Relaxed structures from a DFT study of interstitial F next to interstitial O in SiC (P63mc); 4H polytype

They can include metastable forms, forms that only their symmetry keeps from distorting, and reference structures, such as a clean host or a free molecule. Many lattices were held, and may come from another functional. Learned potentials proposed many of the starting structures, and made any amorphous part.

A supercell with the defect (48 C, 1 F, 1 O and 48 Si atoms, charge +1), relaxed in r2SCAN:
98
Lattice="9.2337 5.3311 0 -9.2337 5.3311 0 0 5.3311 10.0772" pbc="T T T"
Si -4.601 2.664 0.001
Si 1.523 2.663 0
Si -6.159 5.308 0.002
Si 3.08 5.308 0.002
Si -4.675 7.944 0.02
Si 1.596 7.945 0.02
Si -1.539 7.964 0.008
Si 5.971 5.156 0.175
Si 0.184 10.487 0.175
C -1.54 2.621 1.819
C 1.535 2.654 1.884
C -6.16 5.315 1.892
C -3.082 5.329 1.878
C 0.003 5.329 1.878
C 3.081 5.315 1.893
C -4.641 7.977 1.907
C -1.54 7.992 1.891
C 1.562 7.977 1.908
C 4.62 7.986 1.884
C 6.106 5.292 1.993
C 0.048 10.622 1.993
Si 0.015 1.766 2.521
Si -4.62 4.433 2.509
Si -1.539 4.441 2.498
Si 1.541 4.432 2.509
Si -6.165 7.087 2.533
Si -3.087 7.106 2.514
Si 0.009 7.106 2.514
Si 3.087 7.087 2.533
Si 6.141 7.097 2.521
Si -1.539 9.758 2.547
Si 4.578 4.407 2.584
Si 1.579 9.738 2.584
C -1.539 4.443 4.383
C 1.552 4.436 4.391
C -6.159 7.099 4.422
C -3.08 7.122 4.395
C 0.003 7.122 4.394
C 3.082 7.099 4.422
C 6.16 7.121 4.409
C -1.538 9.803 4.41
C 4.605 9.767 4.391
C -0.003 12.453 4.409
C -4.63 9.765 4.454
C 1.553 9.766 4.455
Si -3.102 5.336 4.977
Si 0.024 5.335 4.977
Si -7.692 8 5.032
Si -4.622 7.991 5.049
Si -1.539 8.036 4.975
Si 1.545 7.991 5.049
Si 4.613 8 5.032
Si 7.695 8.009 5.042
Si -3.084 10.678 5.036
Si 0.006 10.679 5.037
Si 3.071 5.329 5.053
Si 3.085 10.661 5.053
C 0.036 5.365 6.84
C -1.54 8.087 6.839
C 6.118 10.696 6.841
C -4.617 8.006 6.938
C 1.537 8.007 6.937
C 4.601 8.004 6.916
C -6.166 10.669 6.938
C -3.085 10.697 6.92
C 0.005 10.698 6.92
C 3.086 10.669 6.939
C 1.553 13.336 6.916
C -1.54 13.356 6.937
Si -1.54 6.307 7.262
Si 1.53 6.23 7.548
Si -3.092 8.929 7.525
Si 0.011 8.93 7.525
Si 4.622 11.561 7.549
Si -6.155 8.893 7.56
Si 3.073 8.893 7.56
Si 6.118 8.892 7.55
Si -4.633 11.566 7.553
Si -1.541 11.577 7.551
Si 1.551 11.566 7.553
Si 0.035 14.223 7.55
F 7.694 10.196 8.525
O -1.539 6.866 9.042
C -3.108 8.959 9.431
C 0.029 8.96 9.431
C -4.657 11.539 9.449
C -1.54 11.549 9.447
C 1.577 11.541 9.448
C 1.506 6.205 9.461
C 6.075 8.789 9.484
C -6.141 8.87 9.455
C 3.062 8.87 9.455
C 4.646 11.536 9.463
C 0.078 14.12 9.485
C 7.694 10.992 9.737
Si -1.539 8.274 10.053
Si -3.106 10.708 10.069
Si 0.028 10.709 10.068

A supercell with the defect (48 C, 1 F, 1 O and 48 Si atoms, charge +1), relaxed in HSE06:
98
Lattice="9.2337 5.3311 0 -9.2337 5.3311 0 0 5.3311 10.0772" pbc="T T T"
Si -4.602 2.664 0
Si 1.523 2.663 -0.001
Si -6.16 5.307 0.002
Si 3.081 5.308 0.002
Si -4.675 7.944 0.02
Si 1.596 7.945 0.02
Si -1.539 7.964 0.008
Si 5.972 5.155 0.176
Si 0.183 10.486 0.175
C -1.54 2.621 1.819
C 1.535 2.655 1.884
C -6.161 5.315 1.893
C -3.082 5.328 1.878
C 0.002 5.328 1.878
C 3.081 5.315 1.893
C -4.641 7.977 1.907
C -1.54 7.992 1.892
C 1.561 7.977 1.908
C 4.62 7.986 1.884
C 6.107 5.292 1.994
C 0.048 10.623 1.994
Si 0.015 1.767 2.521
Si -4.62 4.433 2.509
Si -1.539 4.44 2.497
Si 1.541 4.432 2.509
Si -6.165 7.087 2.533
Si -3.087 7.106 2.514
Si 0.009 7.106 2.514
Si 3.087 7.087 2.533
Si 6.141 7.098 2.521
Si -1.539 9.759 2.546
Si 4.578 4.407 2.585
Si 1.579 9.738 2.585
C -1.539 4.442 4.383
C 1.552 4.436 4.392
C -6.159 7.099 4.422
C -3.08 7.122 4.395
C 0.003 7.122 4.395
C 3.082 7.099 4.422
C 6.16 7.122 4.409
C -1.538 9.804 4.409
C 4.605 9.768 4.391
C -0.003 12.453 4.409
C -4.63 9.765 4.455
C 1.553 9.766 4.456
Si -3.101 5.335 4.977
Si 0.023 5.335 4.977
Si -7.692 8.001 5.032
Si -4.623 7.99 5.049
Si -1.539 8.038 4.973
Si 1.545 7.991 5.049
Si 4.613 8 5.032
Si 7.695 8.01 5.043
Si -3.084 10.678 5.035
Si 0.006 10.679 5.036
Si 3.071 5.329 5.053
Si 3.085 10.661 5.053
C 0.034 5.365 6.843
C -1.54 8.09 6.837
C 6.12 10.697 6.844
C -4.617 8.007 6.938
C 1.537 8.007 6.938
C 4.601 8.005 6.916
C -6.166 10.67 6.938
C -3.085 10.698 6.92
C 0.005 10.699 6.92
C 3.086 10.67 6.939
C 1.553 13.337 6.916
C -1.54 13.356 6.938
Si -1.54 6.312 7.258
Si 1.53 6.23 7.549
Si -3.092 8.93 7.525
Si 0.011 8.931 7.524
Si -6.155 8.894 7.56
Si 3.074 8.894 7.56
Si 6.119 8.893 7.551
Si -4.633 11.566 7.553
Si -1.541 11.577 7.551
Si 1.551 11.567 7.553
Si 4.622 11.562 7.55
Si 0.034 14.224 7.552
F 7.694 10.194 8.536
O -1.539 6.859 9.041
C -3.108 8.958 9.431
C 0.029 8.958 9.43
C -4.656 11.538 9.449
C -1.54 11.548 9.447
C 1.576 11.54 9.449
C 1.507 6.205 9.462
C 6.075 8.788 9.484
C -6.142 8.87 9.455
C 3.062 8.87 9.455
C 4.646 11.536 9.464
C 0.078 14.12 9.484
C 7.694 10.985 9.721
Si -1.539 8.27 10.051
Si -3.106 10.708 10.068
Si 0.027 10.708 10.068

A supercell with the defect (48 C, 1 F, 1 O and 48 Si atoms, charge +1), relaxed in PBEsol:
98
Lattice="9.2337 5.3311 0 -9.2337 5.3311 0 0 5.3311 10.0772" pbc="T T T"
Si -4.601 2.663 0
Si -6.162 5.307 0.001
Si 3.083 5.308 0.002
Si -4.678 7.942 0.022
Si 1.599 7.943 0.022
Si -1.539 7.966 0.006
Si 5.966 5.154 0.178
Si 0.188 10.485 0.177
C -1.54 2.617 1.821
C 1.535 2.654 1.883
C -6.162 5.315 1.892
C -3.082 5.327 1.878
C 0.002 5.327 1.878
C 3.082 5.315 1.892
C -4.641 7.976 1.908
C -1.54 7.993 1.891
C 1.562 7.976 1.909
C 4.62 7.986 1.884
C 6.106 5.293 1.999
C 0.049 10.623 1.998
Si 0.015 1.767 2.522
Si -4.62 4.432 2.507
Si -1.539 4.438 2.496
Si 1.542 4.432 2.508
Si -6.166 7.086 2.533
Si -3.086 7.106 2.513
Si 0.008 7.106 2.513
Si 3.088 7.086 2.534
Si 6.141 7.098 2.523
Si -1.539 9.76 2.545
Si 4.577 4.405 2.587
Si 1.581 9.736 2.587
C -1.539 4.442 4.382
C 1.553 4.436 4.39
C -6.159 7.099 4.422
C -3.08 7.122 4.395
C 0.003 7.122 4.395
C 3.083 7.099 4.422
C 6.16 7.123 4.41
C -1.538 9.807 4.409
C 4.603 9.767 4.39
C -0.003 12.454 4.41
C -4.63 9.764 4.457
C 1.554 9.765 4.459
Si -3.102 5.335 4.973
Si 0.023 5.334 4.974
Si -7.691 8.001 5.032
Si -1.539 8.039 4.97
Si 4.613 8.001 5.032
Si 7.695 8.01 5.045
Si -3.085 10.679 5.036
Si 0.007 10.68 5.037
Si 3.071 5.329 5.055
Si -4.623 7.99 5.05
Si 1.545 7.99 5.05
Si 3.086 10.661 5.055
C 0.035 5.364 6.84
C -1.54 8.097 6.836
C 6.118 10.695 6.841
C -4.617 8.007 6.939
C 1.536 8.007 6.938
C 4.6 8.006 6.915
C -6.166 10.671 6.939
C -3.085 10.7 6.92
C 0.005 10.701 6.921
C 3.086 10.67 6.94
C 1.553 13.337 6.916
C -1.54 13.358 6.94
Si -1.54 6.314 7.247
Si 1.529 6.231 7.55
Si -3.092 8.931 7.525
Si 0.011 8.932 7.525
Si -6.155 8.895 7.56
Si 3.073 8.895 7.56
Si 6.117 8.895 7.552
Si -4.633 11.567 7.553
Si -1.541 11.578 7.552
Si 1.551 11.568 7.553
Si 4.622 11.562 7.551
Si 0.035 14.226 7.552
F 7.694 10.177 8.529
O -1.54 6.86 9.03
C -3.111 8.958 9.43
C 0.032 8.959 9.429
C -4.658 11.537 9.448
C -1.54 11.547 9.447
C 1.578 11.539 9.448
C 1.507 6.207 9.46
C 6.074 8.785 9.484
C -6.142 8.87 9.454
C 3.062 8.87 9.454
C 4.645 11.538 9.462
C 0.08 14.117 9.484
C 7.694 10.986 9.727
Si 1.523 7.994 10.076
Si -1.539 8.276 10.056
Si -3.106 10.709 10.068
Si 0.028 10.71 10.068

A supercell with the defect (48 C, 1 F, 1 O and 48 Si atoms, charge +1), relaxed in RPBE:
98
Lattice="9.2337 5.3311 0 -9.2337 5.3311 0 0 5.3311 10.0772" pbc="T T T"
Si -4.601 2.663 -0.001
Si -6.162 5.307 0.001
Si 3.083 5.308 0.001
Si -4.68 7.942 0.022
Si 1.601 7.943 0.023
Si -1.539 7.965 0.007
Si 5.965 5.152 0.179
Si 0.19 10.483 0.178
C -1.539 2.62 1.823
C 1.535 2.654 1.883
C -6.161 5.315 1.891
C -3.082 5.328 1.878
C 0.002 5.328 1.879
C 3.082 5.315 1.892
C -4.642 7.976 1.909
C -1.54 7.993 1.891
C 1.562 7.976 1.909
C 4.62 7.986 1.884
C 6.106 5.293 1.999
C 0.049 10.623 1.999
Si 0.015 1.767 2.523
Si -4.621 4.432 2.507
Si -1.539 4.439 2.498
Si 1.542 4.432 2.507
Si -6.166 7.086 2.534
Si -3.087 7.106 2.513
Si 0.009 7.106 2.513
Si 3.088 7.086 2.534
Si 6.141 7.099 2.523
Si -1.539 9.759 2.546
Si 4.576 4.405 2.587
Si 1.581 9.736 2.587
C -1.539 4.442 4.382
C 1.554 4.435 4.388
C -6.159 7.098 4.422
C -3.08 7.123 4.394
C 0.003 7.122 4.394
C 3.082 7.098 4.422
C 6.16 7.123 4.41
C -1.538 9.807 4.41
C 4.603 9.767 4.389
C -0.003 12.454 4.41
C -4.63 9.764 4.457
C 1.554 9.765 4.458
Si -3.102 5.335 4.972
Si 0.024 5.334 4.972
Si -7.691 8 5.032
Si -4.623 7.989 5.05
Si -1.539 8.038 4.97
Si 1.545 7.99 5.05
Si 4.613 8 5.031
Si 7.695 8.01 5.044
Si -3.085 10.679 5.036
Si 0.007 10.68 5.036
Si 3.07 5.329 5.054
Si 3.086 10.66 5.055
C 0.038 5.363 6.837
C -1.54 8.096 6.835
C 6.115 10.694 6.838
C -4.617 8.006 6.939
C 1.536 8.007 6.939
C 4.599 8.005 6.915
C -6.166 10.67 6.939
C -3.085 10.7 6.92
C 0.005 10.701 6.921
C 3.086 10.67 6.94
C 1.554 13.336 6.915
C -1.54 13.356 6.938
Si -1.54 6.31 7.243
Si 1.53 6.23 7.549
Si -3.092 8.931 7.526
Si 0.011 8.932 7.525
Si -6.155 8.894 7.56
Si 3.073 8.894 7.56
Si 6.116 8.893 7.55
Si -4.633 11.567 7.553
Si -1.541 11.578 7.551
Si 1.552 11.568 7.553
Si 4.622 11.562 7.55
Si 0.037 14.224 7.551
F 7.694 10.179 8.524
O -1.539 6.867 9.038
C -3.112 8.961 9.431
C 0.033 8.962 9.43
C -4.659 11.538 9.447
C -1.54 11.547 9.446
C 1.579 11.54 9.447
C 1.506 6.206 9.459
C 6.072 8.783 9.484
C -6.141 8.87 9.454
C 3.062 8.87 9.454
C 4.646 11.537 9.461
C 0.081 14.114 9.484
C 7.694 10.991 9.743
Si 1.523 7.994 10.076
Si -1.539 8.284 10.061
Si -3.107 10.711 10.069
Si 0.029 10.712 10.068
